Relaxed structures: amorphous SiO2/HfO2 with an oxide layer of 75% Ta and 25% W

Each slab has the added oxide between SiO2 below and HfO2 above. Learned potentials melted, quenched and relaxed it. DFT then relaxed only its middle, for up to 12 steps.

A slab (Hf24O117Si24Ta6W2), relaxed in r2SCAN:
173
Lattice="10.5 0 0 0 10.5 0 0 0 30" pbc="T T F"
O 1.498 8.148 5.171
O 4.139 8.991 5.3
O 9.318 9.075 5.272
O 6.758 9.815 5.54
O 3.448 6.298 5.59
Si 2.994 7.885 5.774
Si 0.307 8.926 5.962
O 0.81 10.486 6.065
Si 5.265 9.789 6.226
Si 8.231 9.89 6.199
O 5.073 0.924 6.401
O 8.931 0.849 6.59
O 4.364 3.748 6.631
O 0.397 2.699 6.843
Si 3.603 5.219 6.851
Si 0.012 1.104 6.953
Si 4.455 2.186 7.238
O 2.082 4.79 7.282
O 2.952 1.601 7.436
O 2.825 8.132 7.381
O 10.45 8.149 7.38
O 5.263 8.869 7.604
O 8.076 9.159 7.632
Si 1.056 3.74 7.952
O 4.382 6.175 7.959
O 8.307 6.559 8.051
Si 4.171 7.804 8.24
Si 9.045 8.014 8.21
O 0.596 0.721 8.451
O 5.297 2.321 8.637
Si 2.056 1.378 8.769
O 6.665 4.502 8.752
O 10.365 4.466 8.758
O 1.791 2.919 9.174
Si 7.525 5.779 9.263
Si 6.113 3.288 9.659
O 9.424 8.188 9.748
O 3.685 8.282 9.707
O 2.821 0.376 9.768
O 6.375 6.566 10.154
Si 10.024 4.512 10.344
O 7.242 2.426 10.444
O 8.611 5.318 10.377
Si 2.798 9.416 10.486
O 1.244 9.018 10.764
O 5.388 4.132 10.85
O 9.711 3.063 11.027
Si 10.188 8.635 11.09
O 0.672 5.303 11.162
Si 5.589 5.686 11.303
O 4.116 6.205 11.647
Si 8.284 2.632 11.684
O 2.922 3.181 11.731
O 9.232 9.758 11.728
O 3.711 9.629 11.814
O 10.094 7.438 12.168
Si 0.648 6.265 12.479
O 8.25 1.345 12.629
O 6.572 9.801 12.629
O 6.413 5.822 12.707
O 1.462 1.077 12.757
O 7.918 3.772 12.768
O 2.027 7.077 12.756
Si 8.14 10.259 12.786
W 2.758 2.152 13.079
Si 3.565 6.719 13.072
O 4.339 1.21 13.306
Ta 4.775 9.771 13.336
O 4.592 7.871 13.567
Si 7.07 4.747 13.701
O 0.221 5.369 13.743
O 3.462 5.627 14.264
O 8.51 9.812 14.322
O 3.163 9.654 14.526
O 2.388 3.216 14.589
O 5.906 3.981 14.551
O 8.088 5.339 14.838
O 10.205 2.678 15.051
O 5.929 0.042 15.31
Si 2.801 4.607 15.303
Hf 9.924 4.632 15.363
O 0.729 8.135 15.632
O 6.948 7.845 15.661
O 0.75 0.305 16.028
Ta 2.08 9.467 15.976
Ta 7.661 9.735 15.989
Si 5.546 4.031 16.129
O 1.494 5.171 16.129
O 3.959 4.288 16.377
O 8.522 0.761 16.742
Ta 10.262 1.778 16.663
O 3.364 0.417 16.816
O 5.837 2.587 16.813
O 6.368 5.229 16.849
O 9.513 6.14 16.784
Ta 7.654 6.66 16.862
Ta 5.104 0.744 17.064
Hf 1.025 6.945 17.16
O 8.721 8.637 17.226
O 9.3 3.48 17.278
O 2.602 8.168 17.262
O 5.984 9.594 17.587
O 1.224 2.521 17.662
O 7.242 7.185 18.68
O 5.005 1.42 18.884
O 4.665 7.069 18.854
O 0.325 7.603 18.893
O 0.07 10.454 18.893
O 0.549 5.021 19
O 7.421 4.7 19.239
Hf 9.316 8.935 19.202
Hf 1.99 3.517 19.277
Hf 9.218 3.725 19.275
O 3.971 4.246 19.266
W 5.589 8.529 19.388
O 4.096 9.502 19.36
O 7.383 9.545 19.542
O 7.81 2.221 19.572
Hf 5.857 3.322 19.625
O 2.502 1.863 20.215
O 0.123 2.619 20.176
Hf 0.682 0.74 20.615
Hf 3.93 5.972 20.582
Hf 0.558 6.332 20.618
O 2.362 7.146 20.62
Hf 4.009 0.631 20.66
Hf 7.355 0.675 20.741
Hf 7.534 6.176 20.66
O 9.164 7.436 20.713
O 5.848 7.437 20.933
O 5.689 2.036 21.122
O 2.179 4.696 21.084
O 5.757 4.803 21.114
O 9.238 4.884 21.072
O 5.699 9.949 21.149
O 9.277 10.311 21.096
O 2.258 10.086 21.188
O 0.499 0.716 22.782
O 3.984 0.709 22.777
O 7.504 0.711 22.782
O 0.501 5.965 22.777
O 4.001 5.961 22.78
O 7.482 5.964 22.782
O 0.495 3.442 22.98
O 3.994 3.432 22.963
O 7.489 3.438 22.969
O 0.499 8.688 22.969
O 3.998 8.684 22.971
O 7.501 8.688 22.979
Hf 2.247 4.555 23.261
Hf 5.739 4.558 23.265
Hf 9.242 4.553 23.262
Hf 2.248 9.806 23.262
Hf 5.747 9.799 23.261
Hf 9.251 9.807 23.268
Hf 0.496 1.969 24.366
Hf 3.991 1.968 24.358
Hf 7.492 1.971 24.36
Hf 0.499 7.222 24.36
Hf 3.997 7.218 24.364
Hf 7.496 7.217 24.366
O 2.243 0.677 24.738
O 5.742 0.677 24.724
O 9.249 0.679 24.739
O 2.249 5.928 24.732
O 5.742 5.926 24.742
O 9.245 5.928 24.728
O 2.249 3.12 24.789
O 5.739 3.118 24.789
O 9.238 3.119 24.788
O 2.247 8.37 24.79
O 5.746 8.368 24.791
O 9.252 8.368 24.791

A slab (Hf24O117Si24Ta6W2), relaxed in r2SCAN:
173
Lattice="10.5 0 0 0 10.5 0 0 0 30" pbc="T T F"
O 9.98 6.447 5.107
O 8.835 9.25 5.128
O 8.344 1.584 5.535
O 1.002 4.284 5.454
Si 9.176 7.733 5.746
O 8.813 4.104 5.849
O 4.013 0.08 5.909
O 3.7 4.014 5.871
Si 10.143 5.045 5.948
O 7.734 7.048 5.938
O 5.351 8.254 5.902
O 2.123 1.965 5.974
Si 8.335 0.041 6.057
O 6.27 3.27 6.119
Si 2.203 3.553 6.279
O 1.362 9.98 6.333
Si 7.845 2.907 6.37
O 6.756 10.362 6.396
O 5.545 5.747 6.489
Si 5.262 9.753 6.525
Si 2.582 0.539 6.561
Si 6.294 7.138 6.619
Si 5.084 4.227 6.687
O 10.095 8.07 7.043
O 9.394 0.018 7.312
Si 0.196 9.522 7.398
O 10.331 5.324 7.55
O 1.98 3.914 7.867
O 7.871 2.614 7.985
O 4.989 9.603 8.112
O 2.798 0.661 8.161
O 6.611 7.559 8.166
O 4.756 4.007 8.257
Si 0.583 4.335 8.597
O 10.26 2.956 8.77
O 0.914 9.46 8.847
O 4.221 6.949 8.897
Si 5.352 8.203 8.969
Si 8.751 2.808 9.322
Si 4.518 5.347 9.331
Si 2.077 10.452 9.41
O 8.309 4.254 9.955
O 0.862 4.995 10.021
O 5.989 5.637 9.963
O 1.463 1.181 10.235
O 5.933 8.571 10.425
O 3.097 9.644 10.417
O 8.63 1.723 10.519
O 3.424 4.949 10.492
O 5.988 3.278 10.726
Si 6.926 4.58 10.703
O 4.532 1.238 10.983
Si 1.956 4.726 11.182
Si 3.805 10.453 11.655
Si 1.485 1.625 11.783
Si 5.481 2.236 11.806
O 1.843 3.226 11.825
Si 6.374 8.934 11.945
O 7.772 9.783 12.034
O 7.206 5.051 12.199
O 1.46 5.816 12.313
Ta 8.59 1.074 12.354
O 0.051 1.241 12.372
O 6.714 1.486 12.438
O 2.605 0.657 12.531
O 4.948 9.623 12.479
O 6.673 7.587 12.825
O 4.704 2.905 13.104
Si 7.33 6.196 13.299
O 0.551 8.372 13.412
O 8.987 6.295 13.473
O 8.582 2.476 13.715
Ta 0.341 6.43 13.743
O 9.132 0.243 14.289
O 6.468 5.626 14.581
Ta 4.549 2.522 14.926
O 0.958 5.123 14.86
Ta 10.392 9.4 14.86
O 3.664 0.864 15.203
O 6.264 1.469 15.26
O 2.941 3.428 15.332
Ta 8.075 1.694 15.44
O 0.052 7.435 15.625
O 1.329 10.13 15.745
O 8.724 8.955 15.809
O 7.835 3.508 16.026
O 5.386 3.806 16.075
O 8.229 6.245 16.053
O 3.728 8.612 16.252
W 6.827 5.019 16.35
Ta 1.605 4.141 16.516
Si 9.096 7.529 16.45
W 3.236 10.194 16.617
O 10.185 3.918 16.695
O 8.627 1.111 17.151
O 1.954 5.614 17.513
O 4.675 0.402 17.575
O 5.799 5.847 17.59
O 1.718 2.656 17.74
O 9.05 7.618 18.003
Si 9.53 4.044 18.132
O 8.065 4.766 18.209
O 2.304 10.201 18.196
O 9.796 2.723 19.087
O 10.403 5.073 19.125
Hf 1.567 1.262 19.235
O 6.936 10.17 19.16
O 10.404 0.098 19.316
Hf 8.553 0.891 19.262
O 6.901 2.276 19.291
O 3.438 7.542 19.302
Hf 5.325 0.982 19.407
O 3.506 4.963 19.433
O 3.524 1.98 19.546
Hf 5.089 6.318 19.515
O 6.914 7.3 19.537
Hf 1.794 6.201 19.566
Hf 8.826 6.523 19.634
O 0.18 7.529 19.731
O 5.53 4.78 20.738
Hf 3.488 3.538 20.821
Hf 6.916 8.876 20.818
O 5.028 10.015 20.757
O 1.848 10.086 20.836
Hf 7.025 3.482 20.925
Hf 10.364 3.702 20.933
O 8.601 4.819 20.93
Hf 3.378 8.79 20.927
Hf 0.001 9.135 20.878
O 8.639 10.035 20.942
O 1.618 4.777 21.021
O 1.498 2.293 21.106
O 8.742 2.229 21.329
O 5.26 2.276 21.343
O 5.142 7.503 21.331
O 1.902 7.443 21.41
O 8.685 7.592 21.358
O 3.451 3.414 22.98
O 6.956 3.419 22.982
O 10.453 3.416 22.977
O 3.466 8.668 22.988
O 6.962 8.67 22.992
O 10.457 8.665 22.989
O 3.457 0.892 23.177
O 6.958 0.895 23.184
O 10.457 0.891 23.171
O 3.457 6.145 23.175
O 6.957 6.146 23.182
O 10.457 6.144 23.175
Hf 1.706 2.01 23.462
Hf 5.206 2.01 23.468
Hf 8.709 2.011 23.465
Hf 1.708 7.261 23.47
Hf 5.209 7.262 23.474
Hf 8.709 7.264 23.475
Hf 3.454 4.675 24.561
Hf 6.956 4.675 24.566
Hf 10.455 4.674 24.56
Hf 3.459 9.926 24.569
Hf 6.959 9.928 24.573
Hf 10.459 9.928 24.567
O 1.704 3.385 24.93
O 5.205 3.385 24.936
O 8.706 3.386 24.934
O 1.711 8.636 24.939
O 5.209 8.638 24.944
O 8.709 8.637 24.947
O 1.706 0.578 24.993
O 5.205 0.578 24.998
O 8.712 0.579 24.995
O 1.706 5.824 24.991
O 5.203 5.824 24.997
O 8.708 5.825 24.995

A slab (Hf24O117Si24Ta6W2), relaxed in r2SCAN:
173
Lattice="10.5 0 0 0 10.5 0 0 0 30" pbc="T T F"
O 6.786 10.088 5.248
O 4.285 0.281 5.441
O 1.712 0.873 5.376
O 9.535 0.22 5.453
O 4.627 8.132 5.507
O 7.779 2.079 5.807
O 3.583 2.873 5.8
O 4.343 5.45 5.754
O 2.183 6.984 5.822
Si 5.308 9.598 5.858
Si 8.001 0.454 5.986
Si 3.167 1.306 6.008
O 9.868 6.897 6.132
Si 0.483 0.132 6.188
Si 3.774 6.914 6.218
O 8.024 4.979 6.399
O 0.832 9.074 6.461
Si 4.42 4.039 6.582
Si 0.841 7.464 6.61
Si 7.532 3.424 6.731
O 5.934 3.531 6.789
Si 8.569 6.41 7.021
O 7.524 7.674 7.263
O 5.565 9.463 7.455
O 7.997 10.326 7.515
O 0.487 0.898 7.634
O 3.092 1.121 7.614
O 3.866 6.94 7.863
Si 7.041 9.083 8.017
O 8.294 2.97 8.082
O 3.903 4.361 8.097
O 1.005 6.893 8.134
O 9.058 6.115 8.532
Si 1.804 0.98 8.579
Si 3.947 5.738 8.97
Si 10.325 6.831 9.251
O 1.814 10.031 9.297
Si 7.995 2.737 9.649
O 7.112 8.853 9.591
O 10.204 8.395 9.69
O 1.598 2.082 9.753
O 5.362 5.807 9.827
O 6.414 2.545 9.933
O 2.788 5.672 10.099
O 8.641 1.345 10.188
O 4 1.974 10.431
Si 0.806 9.364 10.36
O 8.616 3.947 10.544
O 0.102 6.083 10.633
O 5.746 0.1 10.921
Si 5.48 1.695 10.945
Si 6.33 9.111 10.985
Si 2.545 2.157 11.086
O 5.172 7.984 11.173
O 10.432 10.38 11.257
Si 5.46 6.38 11.364
O 1.869 8.786 11.451
Si 9.434 1.062 11.569
Si 2.841 5.19 11.666
O 2.473 3.612 11.785
O 10.169 2.443 12.013
O 2.315 0.919 12.12
Si 9.143 3.725 12.074
O 4.315 5.587 12.204
Si 0.218 6.189 12.241
O 7.347 8.876 12.226
O 6.813 6.278 12.28
O 5.623 2.164 12.49
O 1.785 6.008 12.579
Si 2.241 9.869 12.623
O 8.431 0.734 12.827
O 9.879 4.939 12.788
O 7.896 3.346 12.995
O 10.053 7.464 12.981
O 3.649 9.449 13.297
Ta 7.345 7.579 13.646
Ta 7.077 1.753 13.679
O 1.084 9.655 13.729
O 6.004 0.213 14.297
O 5.761 8.002 14.406
Ta 10.415 8.493 14.67
O 8.579 8.789 14.671
Ta 4.619 9.633 14.907
O 7.673 6.245 15.174
O 7.386 2.358 15.407
O 3.37 0.35 15.636
O 0.295 6.951 15.656
O 10.06 4.115 16.231
O 2.496 5.545 16.209
O 0.383 9.679 16.153
O 3.667 8.289 16.306
O 8.937 0.694 16.682
O 5.349 6.127 16.777
O 5.52 10.069 16.839
Hf 8.609 2.775 16.95
W 7.124 6.219 16.929
Ta 0.518 5.489 16.964
O 7.441 7.997 17.147
O 7.535 4.449 17.171
Ta 3.461 6.686 17.232
Hf 3.689 0.144 17.581
O 0.389 1.979 17.555
Hf 7.362 10.082 17.56
W 0.058 0.169 17.661
O 1.817 9.975 18.113
O 7.176 1.633 18.244
O 9.649 6.072 18.165
O 1.391 4.334 18.347
O 1.839 6.933 18.286
O 9.3 9.462 18.315
O 3.543 1.864 18.456
O 7.05 6.117 19.012
O 9.1 3.09 19.081
O 4.027 5.919 19.106
O 3.971 9.372 19.252
O 7.026 9.518 19.437
Hf 0.474 2.952 19.493
O 0.2 0.605 19.652
Hf 2.059 5.834 20.029
Hf 7.23 2.384 20.093
O 5.517 3.639 20.108
Hf 8.967 5.871 20.118
Hf 1.941 9.44 20.131
O 0.264 8.446 20.23
Hf 3.995 2.339 20.322
Hf 5.649 5.75 20.342
O 0.225 4.868 20.435
Hf 9.054 9.463 20.362
O 5.574 1.07 20.569
Hf 5.395 9.465 20.618
O 2.713 3.987 20.758
O 2.699 0.716 20.892
O 8.203 0.787 20.913
O 7.797 4.387 20.868
O 2.614 7.623 20.883
O 8.331 7.634 20.876
O 5.605 7.583 20.998
O 9.386 2.447 22.488
O 4.135 2.451 22.492
O 4.136 5.949 22.491
O 9.385 5.946 22.489
O 4.135 9.448 22.491
O 9.384 9.445 22.489
O 1.607 2.447 22.688
O 6.858 2.446 22.686
O 1.607 5.949 22.686
O 6.856 5.946 22.684
O 1.607 9.449 22.687
O 6.856 9.447 22.684
Hf 2.719 0.698 22.975
Hf 7.969 0.696 22.971
Hf 2.72 4.2 22.975
Hf 7.97 4.197 22.971
Hf 2.721 7.699 22.974
Hf 7.969 7.697 22.972
Hf 0.132 2.446 24.075
Hf 5.384 2.447 24.076
Hf 0.132 5.946 24.075
Hf 5.383 5.946 24.075
Hf 0.134 9.445 24.076
Hf 5.384 9.446 24.076
O 4.086 0.7 24.449
O 9.335 0.699 24.447
O 9.336 4.198 24.448
O 9.336 7.697 24.447
O 1.278 0.696 24.499
O 6.528 0.696 24.497
O 1.277 4.197 24.497
O 4.086 4.203 24.451
O 6.528 4.196 24.497
O 1.278 7.697 24.499
O 4.087 7.699 24.45
O 6.529 7.696 24.495

A slab (Hf24O117Si24Ta6W2), relaxed in r2SCAN:
173
Lattice="10.5 0 0 0 10.5 0 0 0 30" pbc="T T F"
O 10.209 9.089 5.337
O 7.659 10.104 5.327
O 9.969 1.146 5.424
O 5.818 1.536 5.441
O 5.078 9.391 5.402
O 4.571 6.675 5.518
O 2.568 8.235 5.537
O 1.618 2.688 5.687
Si 6.171 0 5.903
O 4.926 4.071 5.888
O 2.42 5.132 5.928
Si 9.177 10.267 5.857
Si 4.148 8.184 5.991
O 7.561 3.459 6.076
Si 1.2 8.951 6.051
O 1.77 10.483 6.063
Si 0.911 1.338 6.193
Si 6.017 2.934 6.281
Si 4.015 5.354 6.306
Si 1.333 4.062 6.522
O 10.188 4.301 6.528
Si 8.727 3.839 7.166
O 0.701 8.116 7.355
O 6.209 0.022 7.533
O 9.097 10.41 7.497
O 4.386 8.223 7.614
O 0.667 1.459 7.793
O 5.759 2.565 7.852
O 4.184 5.686 7.915
O 1.819 3.884 8.043
O 8.077 5.046 8.027
O 8.884 2.545 8.139
Si 9.695 1.157 8.383
Si 5.887 1.155 8.643
Si 4.749 7.035 8.674
O 6.361 6.863 8.884
Si 0.97 7.788 8.89
O 1.604 6.303 8.987
Si 7.278 5.605 9.342
O 2.115 8.869 9.323
O 4.55 0.76 9.449
Si 1.552 4.741 9.409
O 7.077 1.247 9.759
O 9.863 0.652 9.9
O 10.263 7.965 9.918
O 4.111 7.398 10.128
O 0.14 4.606 10.223
O 6.266 4.645 10.203
O 2.707 4.266 10.413
O 8.415 5.988 10.404
Si 2.97 8.444 10.631
Si 4.295 0.602 11.048
Si 9.624 5.353 11.27
Si 7.016 1.321 11.388
O 3.525 9.743 11.369
Si 9.879 0.427 11.492
O 3.444 1.894 11.479
Si 0.238 7.996 11.49
O 1.855 7.812 11.636
Si 3.162 3.468 11.731
O 5.715 0.466 11.822
Si 6.083 4.252 11.779
O 6.774 2.8 11.932
O 8.394 0.79 12.048
O 10.217 9.425 12.026
O 0.504 1.397 12.11
O 10.147 6.652 12.135
O 4.525 4.174 12.202
O 9.161 4.331 12.411
O 1.97 3.475 12.847
O 6.775 5.19 12.89
Si 1.199 2.147 13.358
Ta 8.241 4.835 14.099
O 2.261 1.211 14.151
O 0.015 2.399 14.447
O 10.132 5.16 14.648
O 3.221 9.349 14.565
O 7.858 3.142 14.939
O 5.038 7.075 14.871
O 7.735 6.273 15.135
O 8.415 10.422 15.102
O 2.102 6.482 15.217
Ta 9.011 1.651 15.324
W 2.234 0.027 15.628
Ta 3.453 7.662 15.594
O 0.434 10.472 15.645
O 5.505 1.615 16.233
Ta 0.394 5.808 16.195
O 5.79 4.874 16.289
O 10.476 7.62 16.341
O 5.661 9.1 16.414
Hf 6.309 6.98 16.451
Hf 9.441 9.275 16.578
O 2.419 9.006 16.825
O 2.74 1.16 16.887
O 7.956 8.148 17.035
O 9.084 1.544 17.127
Ta 5.551 3.324 17.212
O 1.872 4.921 17.241
O 9.56 4.96 17.269
O 4.129 7.218 17.365
Ta 5.716 0.097 17.462
O 3.832 3.395 17.971
O 6.452 1.842 18.442
O 6.555 4.125 18.637
O 9.621 9.818 18.555
O 7.122 10.004 18.636
O 4.268 10.33 18.571
O 6.867 6.659 18.696
W 2.604 4.768 18.938
Hf 3.026 8.413 18.886
O 1.573 3.068 18.984
Hf 8.463 4.995 19.005
O 1.888 6.602 19.008
O 9.505 6.775 18.999
O 1.854 10.135 19.036
Hf 8.375 1.15 19.121
Hf 2.903 1.432 19.131
O 9.032 3.068 19.242
Hf 8.196 8.282 19.26
O 4.197 5.266 19.637
O 4.442 7.997 20.1
O 4.296 2.173 20.267
Hf 6.06 2.955 20.4
O 9.813 1.146 20.546
Hf 0.2 3.037 20.527
Hf 5.742 6.614 20.45
Hf 0.384 6.726 20.497
Hf 0.503 10.012 20.495
O 9.825 4.921 20.613
O 1.827 4.768 20.719
O 1.811 8.324 20.844
O 9.737 8.443 20.752
O 1.778 1.359 20.89
O 7.263 1.486 20.863
O 6.987 4.845 20.904
O 7.108 8.057 20.892
O 0.667 3.071 22.553
O 5.918 3.073 22.557
O 0.672 6.574 22.556
O 5.92 6.572 22.556
O 0.67 10.076 22.556
O 5.92 10.075 22.558
O 3.195 3.073 22.755
O 8.446 3.072 22.753
O 3.199 6.571 22.754
O 8.448 6.572 22.751
O 3.198 10.073 22.754
O 8.447 10.073 22.76
Hf 2.085 1.322 23.039
Hf 7.335 1.322 23.043
Hf 2.085 4.822 23.04
Hf 7.334 4.822 23.04
Hf 2.087 8.322 23.04
Hf 7.336 8.322 23.042
Hf 4.67 3.072 24.144
Hf 9.922 3.071 24.141
Hf 4.673 6.571 24.143
Hf 9.921 6.571 24.141
Hf 4.672 10.072 24.143
Hf 9.925 10.071 24.144
O 0.72 1.323 24.513
O 5.968 1.324 24.515
O 0.717 4.822 24.511
O 5.968 4.821 24.514
O 0.719 8.324 24.512
O 5.969 8.32 24.514
O 3.527 1.323 24.566
O 8.778 1.324 24.568
O 3.526 4.823 24.569
O 8.776 4.822 24.564
O 3.528 8.323 24.565
O 8.778 8.319 24.568

A slab (Hf24O117Si24Ta6W2), relaxed in r2SCAN:
173
Lattice="10.5 0 0 0 10.5 0 0 0 31" pbc="T T F"
O 7.376 3.233 5.492
O 6.539 0.26 5.901
Si 7.037 1.801 6.277
O 9.09 5.178 6.393
O 6.461 5.6 6.447
Si 7.638 4.477 6.533
O 8.537 1.467 6.805
O 4.227 7.091 6.906
O 10.352 9.984 6.862
O 5.668 2.308 7.017
O 6.605 8.215 6.965
O 0.634 2.072 7.086
O 10.481 7.232 7.121
Si 6.073 9.755 7.117
Si 5.798 6.813 7.276
O 4.453 9.65 7.254
Si 9.944 0.983 7.392
O 2.06 8.692 7.387
O 3.15 3.108 7.482
O 0.946 4.693 7.494
Si 10.15 5.696 7.518
Si 0.469 8.68 7.638
Si 3.575 8.362 7.724
Si 1.544 3.213 7.823
O 7.687 3.846 8.031
Si 4.573 2.698 8.143
O 6.627 10.364 8.533
O 5.784 6.479 8.883
O 9.738 0.863 8.992
O 9.519 5.755 9.011
O 4.537 1.378 9.099
O 5.279 3.87 9.058
O 0.088 8.867 9.22
O 3.736 7.984 9.313
O 1.504 2.949 9.411
Si 6.876 3.673 9.416
Si 5.978 0.838 9.665
O 7.002 2.101 9.823
Si 4.772 6.995 10.039
Si 10.464 10.3 9.989
O 1.423 0.448 10.366
Si 10.098 6.209 10.449
O 1.196 6.575 10.449
O 7.212 4.627 10.682
Si 1.503 2.043 10.761
O 3.791 6.049 10.945
O 9.159 7.408 10.961
O 5.796 7.765 10.975
O 5.887 0.138 11.129
O 9.549 9.978 11.28
O 0.075 2.199 11.543
O 9.918 5.041 11.543
Si 2.315 6.252 11.609
O 2.761 2.485 11.682
Si 9.095 8.611 12.011
O 5.356 3.288 12.157
O 1.819 4.912 12.372
Si 6.233 7.823 12.509
O 8.191 2.858 12.582
Ta 6.96 4.322 12.563
O 7.607 8.689 12.601
Si 4.017 2.505 12.718
Si 5.527 10.494 12.721
O 2.259 7.405 12.777
Si 9.652 2.162 12.863
O 4.247 0.923 12.984
O 6.406 6.286 13.004
O 5.226 8.945 13.16
Ta 0.11 4.892 13.326
O 9.981 8.272 13.308
O 6.665 0.599 13.744
O 9.418 0.797 13.656
O 8.617 5.178 13.687
O 0.011 3.14 13.891
O 3.82 3.165 14.206
O 6.24 4.203 14.443
Si 2.009 7.274 14.406
O 0.978 5.973 14.587
Si 9.978 8.347 14.936
Ta 8.034 0.604 15.031
O 3.427 7.182 15.104
O 1.083 8.387 15.181
Hf 7.568 5.724 15.345
O 9.021 7.207 15.58
O 9.175 9.595 15.626
W 4.862 3.586 15.748
O 6.496 7.43 15.747
O 8.133 2.269 15.81
O 3.829 4.746 16.455
O 7.01 10.311 16.469
O 4.784 2.027 16.625
O 8.805 4.769 16.559
Hf 4.538 7.581 16.685
O 0.71 0.717 16.843
O 6.394 4.313 16.805
O 4.625 9.473 16.898
Hf 7.684 8.416 17.209
W 8.048 3.346 17.515
Hf 5.547 0.391 17.916
O 9.659 2.743 18.046
O 6.956 2.031 18.09
O 3.275 7.111 18.115
O 6.26 7.123 18.083
O 9.078 7.28 18.234
Ta 0.212 1.124 18.443
O 9.256 0.012 18.878
O 6.872 9.607 18.894
O 7.979 4.433 19.219
O 1.678 2.422 19.253
O 4.468 4.913 19.513
O 4.205 10.237 19.451
O 1.438 10.436 19.548
O 0.977 5.332 19.604
O 4.544 2.174 19.726
Hf 6.279 5.975 19.683
Hf 2.886 6.29 19.799
Ta 9.581 6.334 19.761
Ta 2.945 1.192 20.102
O 10.473 7.698 20.535
Hf 7.982 10.403 20.506
O 7.931 6.677 20.573
O 5.025 7.185 20.602
O 7.41 1.742 20.723
O 9.99 2.492 20.833
O 2.615 7.935 20.888
Hf 1.016 3.709 20.98
Hf 8.233 3.447 21.12
Hf 4.452 3.672 21.087
Hf 4.537 9.011 21.075
Hf 1.015 9.227 21.131
O 6.305 4.529 21.44
O 2.731 2.429 21.538
O 2.839 4.947 21.528
O 9.79 4.946 21.493
O 6.235 9.974 21.564
O 9.755 10.175 21.572
O 2.862 10.341 21.615
O 1.047 3.713 23.226
O 4.541 3.714 23.224
O 8.044 3.718 23.22
O 1.042 8.964 23.222
O 4.55 8.965 23.221
O 8.04 8.966 23.223
O 1.043 0.989 23.422
O 4.546 0.989 23.416
O 8.044 0.994 23.407
O 1.046 6.239 23.418
O 4.544 6.241 23.414
O 8.043 6.242 23.415
Hf 2.795 5.124 23.71
Hf 6.293 5.126 23.705
Hf 9.794 5.127 23.705
Hf 2.793 10.377 23.705
Hf 6.296 10.374 23.705
Hf 9.791 10.376 23.706
Hf 1.044 2.462 24.81
Hf 4.546 2.459 24.807
Hf 8.044 2.46 24.802
Hf 1.044 7.71 24.806
Hf 4.545 7.71 24.805
Hf 8.043 7.711 24.806
O 2.796 1.311 25.233
O 6.298 1.309 25.23
O 9.789 1.312 25.233
O 2.793 3.752 25.184
O 6.292 3.751 25.175
O 9.792 3.754 25.177
O 2.796 6.562 25.233
O 6.293 6.56 25.232
O 9.794 6.562 25.231
O 2.794 9.003 25.174
O 6.293 9.002 25.181
O 9.789 9.004 25.178
